Cubic Lu6GaFeO2 from first principles

Lu6GaFeO2 was built from La3GaO (Pm-3m; itself a constructed crystal) by replacing 50% of the Ga by Fe in an ordered pattern, then replacing La by Lu.

Method
We optimised the atoms and lattice with plane-wave PBEsol in our DFT code, keeping the symmetry. For comparison we relaxed it with the machine-learned potential PET-OMat-S and r2SCAN (our DFT code).

Computing times, on virtual CPUs of a shared AMD EPYC server
Method | k-points | One run
PBEsol (our DFT code) | 6×6×6 | 62 s on 2 CPUs
r2SCAN (our DFT code) | 6×6×6 | 54 s on 1 CPU
PET-OMat-S | n/a | 1 s on 1 CPU
PBEsol+DMFT (w2dynamics) | 8×8×8 | not given
One run is the wall time to compute the 10-atom cell from scratch, at fixed geometry with those k-points, plus any analysis of its bands, orbitals and charges, which differs between methods. DMFT's k-points and times are for primitive cells, which can have fewer atoms, and one run covers its bands and all the iterations of its loop.

A machine-learned potential finds that this structure, once disturbed, distorts and gains at least 22 meV per atom. Bulk Lu6GaFeO2 was computed with parallel spins. At its relaxed geometry under PBEsol, the lower of two antiparallel starts ends about 15 meV per magnetic atom lower, so the moment, gap and stability given are not the ground state's.

Structure
The crystal is cubic (Fm-3m). Its primitive cell in fractional coordinates:
a, b, c = 6.395, 6.395, 6.395 Å; α, β, γ = 60°, 90°, 120°
O 0.25 0.5 0.25
O 0.75 0.5 0.75
Fe 0 0 0
Ga 0.5 0 0.5
Lu 0.5 0 0
Lu 0 0 0.5
Lu 0.5 0.5 0
Lu 0 0.5 0.5
Lu 0.5 0.5 0.5
Lu 0 0.5 0

Stability
At 0 K, PBEsol finds it unstable in this magnetic order.

Properties
Formation energy (eV/atom): PBEsol gives −1.207, r2SCAN gives −1.304
Spin moment per atom (μB): PBEsol gives 0.23, r2SCAN gives 0.22
Volume per atom (Å³): PBEsol gives 18.49, PET-OMat-S gives 19.68, r2SCAN gives 19.04
Bulk modulus (GPa): PET-OMat-S gives 87

It has no band gap in PBEsol, and the states at the Fermi level are mainly Lu d and Fe d. The hybrid HSE06 in our DFT code has no result, as its electronic state failed the program's own checks. The hybrid HSE06 in the program VASP has no result, as it failed a test of convergence. Dynamical mean-field theory (PBEsol+DMFT in w2dynamics; U = 7.2 eV and J = 0.82 eV on Fe d; a static U of 8 eV on O p; no 4f states) describes the paramagnet at 600 K. Such results depend on U and J, and some true Mott insulators stay metals. The paramagnet is a metal whose carriers scatter strongly off the large moments of Fe, so no mass enhancement is given. It has unscreened d moments of up to 2.5 μB.